Relaxed point defects in Sr2ZnGe (P21/m)

Each is one defect in a periodic cell, named by the atoms that it adds and removes. Nearby atoms may have rearranged, and its site needn't be the most stable one. Unless it was free, the lattice is the bulk crystal's, which may come from another functional.

Zn in place of one Ge atom (Ge11Sr24Zn13, charge +2), relaxed in r2SCAN:
48
Lattice="6.525 -8.8767 -0.0048 2.9641 8.8767 -8.2353 3.5609 8.8767 8.2304" pbc="T T T"
Zn 4.955 7.708 -6.323
Ge 6.257 1.093 -5.909
Ge 6.232 5.489 -5.887
Sr 9.571 1.102 -4.749
Sr 3.076 5.497 -4.73
Sr 9.604 5.578 -4.738
Sr 6.412 -1.109 -3.498
Sr 6.423 3.303 -3.487
Sr 6.429 7.687 -3.415
Ge 9.778 3.311 -2.387
Ge 3.249 7.786 -2.377
Ge 3.252 3.304 -2.309
Ge 9.779 7.791 -2.347
Zn 4.658 -3.342 -1.855
Zn 4.696 5.537 -1.854
Zn 4.729 9.994 -1.917
Zn 4.626 1.108 -1.838
Zn 11.204 5.594 -1.846
Sr 8.203 -3.306 -0.586
Sr 1.663 1.105 -0.56
Sr 8.154 1.12 -0.578
Sr 8.188 5.547 -0.585
Sr 8.163 9.987 -0.59
Sr 8.181 14.398 -0.555
Sr 4.918 -1.187 0.545
Sr 4.89 3.411 0.544
Sr 4.879 7.807 0.54
Sr 4.901 12.204 0.535
Sr 4.874 -5.556 0.584
Sr 11.404 7.771 0.568
Zn 8.369 7.759 1.825
Zn 8.358 12.175 1.842
Zn 8.418 -1.067 1.881
Zn 8.449 3.342 1.881
Zn 1.967 3.382 1.909
Ge 9.804 1.132 2.326
Ge 3.27 5.604 2.335
Ge 9.816 5.553 2.307
Zn 3.201 1.109 2.361
Sr 6.704 1.129 3.53
Sr 6.635 5.575 3.474
Sr 6.651 9.983 3.459
Sr 9.973 3.334 4.776
Sr 3.461 3.431 4.823
Sr 3.451 7.793 4.782
Ge 6.822 3.34 5.888
Ge 6.824 7.77 5.929
Zn 8.264 1.125 6.427

Zn in place of one Ge atom (Ge11Sr24Zn13, charge +1, atomic moments summing to 0.3 μB), relaxed in r2SCAN:
48
Lattice="6.525 -8.8767 -0.0048 2.9641 8.8767 -8.2353 3.5609 8.8767 8.2304" pbc="T T T"
Zn 4.95 7.715 -6.34
Ge 6.26 1.092 -5.901
Ge 6.238 5.498 -5.899
Sr 9.582 1.104 -4.718
Sr 3.092 5.515 -4.729
Sr 9.613 5.571 -4.735
Sr 6.405 -1.105 -3.479
Sr 6.418 3.309 -3.476
Sr 6.407 7.707 -3.435
Ge 3.248 3.315 -2.332
Ge 9.776 3.329 -2.347
Ge 3.245 7.769 -2.336
Ge 9.78 7.785 -2.338
Zn 4.68 -3.337 -1.856
Zn 4.701 5.539 -1.851
Zn 4.732 9.992 -1.897
Zn 4.681 1.112 -1.834
Zn 11.216 5.587 -1.838
Sr 8.2 -3.314 -0.576
Sr 1.673 1.107 -0.582
Sr 8.178 1.118 -0.579
Sr 8.19 5.549 -0.57
Sr 8.178 9.984 -0.579
Sr 8.193 14.407 -0.559
Sr 4.904 -1.159 0.525
Sr 4.884 3.384 0.534
Sr 4.893 12.207 0.545
Sr 4.873 -5.555 0.579
Sr 4.88 7.794 0.552
Sr 11.402 7.776 0.567
Zn 8.365 7.76 1.841
Zn 8.361 12.179 1.845
Zn 8.396 -1.07 1.871
Zn 8.427 3.336 1.87
Zn 1.948 3.379 1.886
Zn 3.15 1.115 2.309
Ge 9.818 1.131 2.324
Ge 3.276 5.596 2.326
Ge 9.819 5.553 2.315
Sr 6.705 1.127 3.531
Sr 6.642 5.558 3.476
Sr 6.659 9.983 3.469
Sr 9.966 3.332 4.771
Sr 3.441 3.407 4.798
Sr 3.451 7.792 4.771
Ge 6.814 3.337 5.902
Ge 6.811 7.769 5.901
Zn 8.269 1.124 6.425

Ge in place of one Sr atom (Ge13Sr23Zn12, charge +2), relaxed in r2SCAN:
48
Lattice="6.525 -8.8767 -0.0048 2.9641 8.8767 -8.2353 3.5609 8.8767 8.2304" pbc="T T T"
Zn 4.866 7.741 -6.347
Ge 6.266 1.116 -5.866
Ge 6.281 5.555 -5.842
Sr 9.676 1.099 -4.748
Sr 9.619 5.506 -4.731
Sr 3.102 5.569 -4.742
Sr 6.472 -1.039 -3.414
Sr 6.454 3.257 -3.436
Sr 6.426 7.787 -3.429
Sr 6.412 12.166 -3.437
Ge 3.268 3.351 -2.346
Ge 9.755 7.762 -2.334
Ge 9.689 3.229 -2.233
Ge 3.182 7.827 -2.245
Zn 4.151 1.11 -2.055
Zn 4.717 -3.342 -1.852
Zn 4.741 5.515 -1.782
Zn 11.214 5.56 -1.799
Zn 4.607 9.969 -1.758
Ge 8.572 1.056 -0.627
Sr 8.186 -3.365 -0.509
Sr 8.158 5.565 -0.521
Sr 8.182 9.982 -0.525
Sr 8.188 14.405 -0.52
Sr 1.543 1.084 -0.444
Sr 4.869 -5.544 0.598
Sr 4.955 -1.061 0.565
Sr 4.984 3.198 0.553
Sr 4.802 7.732 0.574
Sr 11.393 7.778 0.593
Sr 4.814 12.208 0.568
Zn 8.252 -1.097 1.807
Zn 8.295 3.286 1.801
Zn 1.918 3.311 1.869
Zn 8.397 7.756 1.885
Zn 8.374 12.224 1.887
Ge 9.711 1.091 2.168
Ge 3.342 1.085 2.341
Ge 3.315 5.477 2.333
Ge 9.843 5.563 2.359
Sr 6.642 9.979 3.281
Sr 6.622 1.094 3.493
Sr 6.668 5.519 3.455
Sr 9.936 3.315 4.699
Sr 3.373 7.738 4.679
Ge 6.809 3.312 5.905
Ge 6.849 7.733 5.893
Zn 8.26 1.106 6.375

Ge in place of one Sr atom (Ge13Sr23Zn12, charge -2), relaxed in r2SCAN:
48
Lattice="6.525 -8.8767 -0.0048 2.9641 8.8767 -8.2353 3.5609 8.8767 8.2304" pbc="T T T"
Zn 4.889 7.767 -6.351
Zn 4.847 3.38 -6.302
Ge 6.255 1.135 -5.844
Ge 6.308 5.578 -5.803
Sr 9.65 1.151 -4.78
Sr 3.07 5.554 -4.766
Sr 9.609 5.616 -4.766
Sr 6.375 12.185 -3.462
Sr 6.429 -1.012 -3.368
Sr 6.387 7.812 -3.409
Sr 6.508 3.213 -3.329
Ge 9.823 3.448 -2.452
Ge 3.158 3.374 -2.39
Ge 3.277 7.782 -2.377
Ge 9.748 7.799 -2.224
Zn 4.422 1.103 -1.959
Zn 4.688 -3.292 -1.839
Zn 4.732 5.465 -1.828
Zn 11.237 5.563 -1.834
Zn 4.454 10.047 -1.773
Sr 8.227 -3.302 -0.538
Ge 8.42 0.105 -0.53
Sr 1.618 1.076 -0.531
Sr 8.171 5.559 -0.528
Sr 8.161 10.026 -0.477
Sr 8.178 14.445 -0.538
Sr 5.081 -0.991 0.474
Sr 4.985 3.197 0.508
Sr 4.894 -5.498 0.601
Sr 4.828 7.775 0.555
Sr 11.412 7.787 0.619
Sr 4.739 12.189 0.56
Zn 8.294 -1.086 1.752
Zn 1.875 3.324 1.835
Zn 8.254 3.25 1.867
Zn 8.354 7.765 1.885
Ge 3.355 1.091 2.345
Ge 9.733 1.098 2.313
Ge 3.358 5.494 2.254
Ge 9.835 5.581 2.372
Sr 6.612 5.513 3.45
Sr 6.601 10.011 3.381
Sr 6.627 1.07 3.551
Sr 9.948 3.362 4.748
Sr 3.364 7.721 4.657
Ge 6.714 7.718 5.832
Ge 6.813 3.33 5.933
Zn 8.272 1.113 6.41

Ge in place of one Sr atom (Ge13Sr23Zn12, charge -4), relaxed in r2SCAN:
48
Lattice="6.525 -8.8767 -0.0048 2.9641 8.8767 -8.2353 3.5609 8.8767 8.2304" pbc="T T T"
Zn 4.853 7.749 -6.424
Ge 6.339 5.572 -5.961
Ge 6.289 1.086 -5.898
Sr 3.063 5.489 -4.867
Sr 9.683 1.087 -4.821
Sr 6.481 3.251 -3.458
Sr 6.38 7.796 -3.478
Sr 6.336 12.152 -3.485
Sr 6.488 -1.036 -3.415
Ge 9.772 3.455 -2.65
Ge 3.311 7.623 -2.612
Ge 3.178 3.359 -2.43
Ge 9.712 7.76 -2.271
Zn 4.489 1.101 -1.955
Zn 4.749 5.515 -1.905
Zn 11.162 5.491 -1.892
Zn 4.681 -3.259 -1.803
Zn 4.088 9.985 -1.701
Sr 8.262 -3.265 -0.584
Sr 1.626 1.103 -0.568
Sr 8.149 14.409 -0.551
Sr 8.158 5.446 -0.548
Sr 8.189 9.974 -0.513
Ge 8.753 1.192 0.246
Sr 5.063 -0.94 0.481
Sr 5.087 3.16 0.457
Sr 11.408 7.734 0.526
Sr 4.739 7.874 0.499
Sr 4.718 12.105 0.507
Sr 4.915 -5.528 0.579
Zn 8.212 -0.933 1.773
Zn 8.214 3.225 1.849
Zn 1.898 3.352 1.788
Zn 8.385 12.197 1.846
Zn 8.37 7.728 1.857
Ge 3.412 5.508 2.188
Ge 3.359 1.111 2.288
Ge 9.837 5.541 2.295
Ge 9.82 1.12 2.64
Sr 6.643 -3.23 3.356
Sr 6.614 9.965 3.406
Sr 6.625 5.497 3.454
Sr 6.639 1.131 3.574
Sr 3.362 7.634 4.694
Sr 9.92 3.435 4.76
Ge 6.709 7.712 5.855
Ge 6.788 3.334 6.015
Zn 8.306 1.098 6.415

Ge in place of one Sr atom (Ge13Sr23Zn12, charge -1, atomic moments summing to 0.3 μB), relaxed in r2SCAN:
48
Lattice="6.525 -8.8767 -0.0048 2.9641 8.8767 -8.2353 3.5609 8.8767 8.2304" pbc="T T T"
Zn 4.861 3.359 -6.306
Zn 4.916 7.771 -6.348
Ge 6.268 1.131 -5.851
Ge 6.317 5.576 -5.825
Sr 9.661 1.131 -4.777
Sr 3.102 5.546 -4.782
Sr 9.607 5.612 -4.752
Sr 6.428 -1.028 -3.391
Sr 6.379 7.817 -3.41
Sr 6.364 12.189 -3.441
Sr 6.501 3.222 -3.331
Ge 3.202 3.369 -2.37
Ge 9.796 3.441 -2.432
Ge 3.241 7.766 -2.352
Ge 9.754 7.805 -2.248
Zn 4.385 1.106 -1.965
Zn 4.689 -3.301 -1.855
Zn 4.734 5.487 -1.813
Zn 11.234 5.577 -1.834
Zn 4.411 10.055 -1.772
Sr 8.21 -3.348 -0.538
Ge 8.326 0.079 -0.55
Sr 1.633 1.068 -0.509
Sr 8.179 5.561 -0.528
Sr 8.185 10.021 -0.491
Sr 8.192 14.452 -0.523
Sr 5.077 -0.975 0.461
Sr 4.983 3.204 0.532
Sr 4.735 12.201 0.544
Sr 4.886 -5.504 0.596
Sr 4.805 7.793 0.555
Sr 11.402 7.779 0.608
Zn 8.37 -1.105 1.753
Zn 1.874 3.31 1.852
Zn 8.253 3.274 1.853
Zn 8.363 7.77 1.902
Ge 9.728 1.117 2.315
Ge 3.33 5.507 2.269
Ge 3.369 1.09 2.357
Ge 9.833 5.571 2.361
Sr 6.612 10.017 3.378
Sr 6.636 1.075 3.527
Sr 6.621 5.519 3.456
Sr 9.934 3.359 4.742
Sr 3.377 7.739 4.674
Ge 6.751 7.736 5.841
Ge 6.807 3.334 5.932
Zn 8.272 1.113 6.391
